Relaxed structures: Pm-3m VIr3(111) on P63/mmc BaAgSb(0001)

3 cells of VIr3(111) on 4 of BaAgSb(0001), with [11-2] along [11-20]; the film is strained by +4.1% and +4.1% in the plane and −1.5% along its normal. The learned potential PET-MAD placed the film on the substrate, for up to three pairs of terminations. DFT then relaxed up to 6 Å on each side of the interface, with the rest of the substrate held and the rest of the film rigid, and the same atoms of each slab alone.

The interface (20 Ag, 20 Ba, 54 Ir, 20 Sb and 18 V atoms), relaxed in r2SCAN+rVV10:
132
Lattice="-9.6881 0 0 4.8441 -8.3902 0 0 0 50.4" pbc="T T F"
Ba 2.304 -4.26 7.148
Ba -0.118 -0.065 7.148
Sb -4.843 -5.591 8.934
Sb -7.264 -1.396 8.934
Ag -2.358 -6.955 8.974
Ag -4.78 -2.76 8.974
Ag 2.377 -7.018 9.215
Sb 0.01 -5.586 9.174
Ag -0.045 -2.823 9.215
Sb -2.412 -1.391 9.174
Ba -2.451 -4.209 11.34
Ba -4.873 -0.013 11.34
Ba -4.822 -8.376 11.394
Ba -7.244 -4.181 11.394
Sb -2.422 -6.992 13.681
Sb 2.422 -6.992 13.681
Ag -4.844 -5.593 13.681
Ag 0 -5.593 13.681
Sb -4.844 -2.797 13.681
Sb 0 -2.797 13.681
Ag -7.266 -1.398 13.681
Ag -2.422 -1.398 13.681
Ba -2.422 -4.195 15.983
Ba 2.422 -4.195 15.983
Ba -4.844 0 15.983
Ba 0 0 15.983
Ag -2.422 -6.992 18.285
Ag 2.422 -6.992 18.285
Sb -4.844 -5.593 18.285
Sb 0 -5.593 18.285
Ag -4.844 -2.797 18.285
Ag 0 -2.797 18.285
Sb -7.266 -1.398 18.285
Sb -2.422 -1.398 18.285
Ba -2.422 -4.195 20.587
Ba 2.422 -4.195 20.587
Ba -4.844 0 20.587
Ba 0 0 20.587
Sb -2.422 -6.992 22.89
Sb 2.422 -6.992 22.89
Ag -4.844 -5.593 22.89
Ag 0 -5.593 22.89
Sb -4.844 -2.797 22.89
Sb 0 -2.797 22.89
Ag -7.266 -1.398 22.89
Ag -2.422 -1.398 22.89
Ba -2.402 -4.185 25.222
Ba -4.817 -0.003 25.231
Ba -7.265 -4.191 25.278
Ba -0.012 -0.007 25.284
Ag -2.457 -6.996 27.469
Sb -4.825 -5.59 27.471
Sb 0.031 -5.587 27.474
Ag -4.884 -2.793 27.519
Sb -7.241 -1.389 27.483
Sb -2.408 -1.391 27.535
Ag 2.447 -6.945 27.634
Ag 0.024 -2.741 27.629
Ba -2.42 -4.244 29.655
Ba -0.032 -8.324 29.776
Ir 1.636 -7.863 32.608
Ir -5.726 -6.565 32.616
Ir -0.897 -6.421 32.568
Ir -3.234 -5.102 32.636
Ir -0.889 -3.757 32.647
Ir -5.713 -3.634 32.577
Ir -8.065 -2.303 32.6
Ir -5.752 -0.978 32.645
Ir -0.913 -0.86 32.577
V -3.314 -7.842 32.665
V 1.508 -5.073 32.658
V -3.335 -2.237 32.712
V 3.193 -7.985 34.598
V -1.667 -5.195 34.62
V -6.537 -2.421 34.605
Ir -1.689 -7.829 34.681
Ir -4.082 -6.502 34.689
Ir 0.73 -6.445 34.683
Ir -6.537 -5.053 34.669
Ir -4.117 -3.653 34.696
Ir 0.798 -3.679 34.682
Ir -1.685 -2.24 34.689
Ir -8.944 -0.856 34.67
Ir -4.056 -0.862 34.7
Ir 2.378 -6.454 36.846
Ir -2.466 -3.659 36.844
Ir -7.309 -0.863 36.843
V -0.107 -7.899 36.914
Ir -4.899 -7.847 36.858
Ir -2.488 -6.462 36.861
V -4.946 -5.1 36.913
Ir -0.053 -5.038 36.858
Ir -7.319 -3.67 36.855
V -0.105 -2.304 36.914
Ir -4.898 -2.243 36.861
Ir -2.478 -0.875 36.867
V -3.276 -7.867 38.944
V 1.568 -5.07 38.944
V -3.276 -2.273 38.944
Ir 1.544 -7.864 39.004
Ir -5.709 -6.457 39.006
Ir -0.866 -6.474 39.005
Ir -3.3 -5.068 39.004
Ir -5.71 -3.678 39.005
Ir -0.865 -3.66 39.006
Ir -8.144 -2.271 39.004
Ir -5.709 -0.863 39.006
Ir -0.866 -0.881 39.005
Ir -1.682 -7.866 41.177
Ir -4.094 -6.47 41.178
Ir 0.751 -6.461 41.176
Ir -6.527 -5.069 41.177
Ir -4.094 -3.664 41.176
Ir 0.75 -3.674 41.178
Ir -1.682 -2.272 41.177
Ir -8.938 -0.868 41.176
Ir -4.094 -0.877 41.178
V 3.159 -7.86 41.254
V -1.686 -5.064 41.254
V -6.53 -2.267 41.254
V -0.057 -7.864 43.179
V -4.901 -5.068 43.179
V -0.057 -2.271 43.179
Ir -4.969 -7.867 43.26
Ir 2.389 -6.522 43.262
Ir -2.448 -6.413 43.259
Ir -0.125 -5.07 43.26
Ir -2.455 -3.725 43.262
Ir -7.292 -3.616 43.259
Ir -4.969 -2.273 43.26
Ir -7.299 -0.929 43.262
Ir -2.448 -0.82 43.259

The strained slab of Pm-3m VIr3(111) alone (54 Ir and 18 V atoms), relaxed in r2SCAN+rVV10:
72
Lattice="-9.6881 0 0 4.8441 -8.3902 0 0 0 24" pbc="T T F"
V -3.277 -7.872 6.747
Ir 1.621 -7.862 6.684
Ir -5.749 -6.534 6.708
Ir -0.896 -6.412 6.682
Ir -3.224 -5.066 6.684
V 1.567 -5.076 6.747
Ir -0.906 -3.737 6.708
Ir -5.74 -3.615 6.682
Ir -8.068 -2.268 6.684
V -3.277 -2.279 6.747
Ir -5.75 -0.941 6.708
Ir -0.896 -0.818 6.682
V 3.142 -7.933 8.675
V -1.702 -5.136 8.675
V -6.546 -2.339 8.674
Ir -1.691 -7.837 8.755
Ir -4.064 -6.47 8.755
Ir 0.756 -6.445 8.76
Ir -6.535 -5.04 8.755
Ir 0.78 -3.673 8.755
Ir -4.088 -3.648 8.76
Ir -1.691 -2.244 8.755
Ir -8.932 -0.852 8.76
Ir -4.064 -0.877 8.755
Ir -4.887 -7.836 10.931
Ir -2.48 -6.462 10.936
Ir 2.38 -6.442 10.929
Ir -0.043 -5.04 10.931
Ir -7.324 -3.665 10.936
Ir -2.464 -3.645 10.929
Ir -4.887 -2.243 10.931
Ir -2.48 -0.868 10.936
Ir -7.308 -0.848 10.929
V -0.073 -7.903 10.987
V -4.917 -5.106 10.987
V -0.073 -2.31 10.987
V -3.27 -7.86 13.019
V 1.574 -5.063 13.019
V -3.27 -2.267 13.019
Ir 1.55 -7.858 13.079
Ir -0.86 -6.467 13.08
Ir -5.703 -6.45 13.08
Ir -3.295 -5.061 13.079
Ir -5.704 -3.671 13.08
Ir -0.859 -3.653 13.08
Ir -8.139 -2.264 13.079
Ir -5.703 -0.856 13.08
Ir -0.86 -0.874 13.08
Ir -1.677 -7.859 15.252
V 3.164 -7.853 15.329
Ir -4.088 -6.463 15.252
Ir 0.756 -6.454 15.251
Ir -6.521 -5.062 15.252
V -1.68 -5.057 15.329
Ir -4.088 -3.657 15.251
Ir 0.756 -3.667 15.252
V -6.524 -2.26 15.329
Ir -1.677 -2.265 15.252
Ir -8.932 -0.861 15.251
Ir -4.088 -0.87 15.252
Ir -4.963 -7.86 17.335
V -0.051 -7.858 17.254
Ir 2.395 -6.515 17.337
Ir -2.442 -6.406 17.334
V -4.895 -5.061 17.254
Ir -0.119 -5.063 17.335
Ir -2.449 -3.718 17.337
Ir -7.286 -3.609 17.334
Ir -4.964 -2.267 17.335
V -0.051 -2.264 17.254
Ir -7.293 -0.922 17.337
Ir -2.442 -0.813 17.334
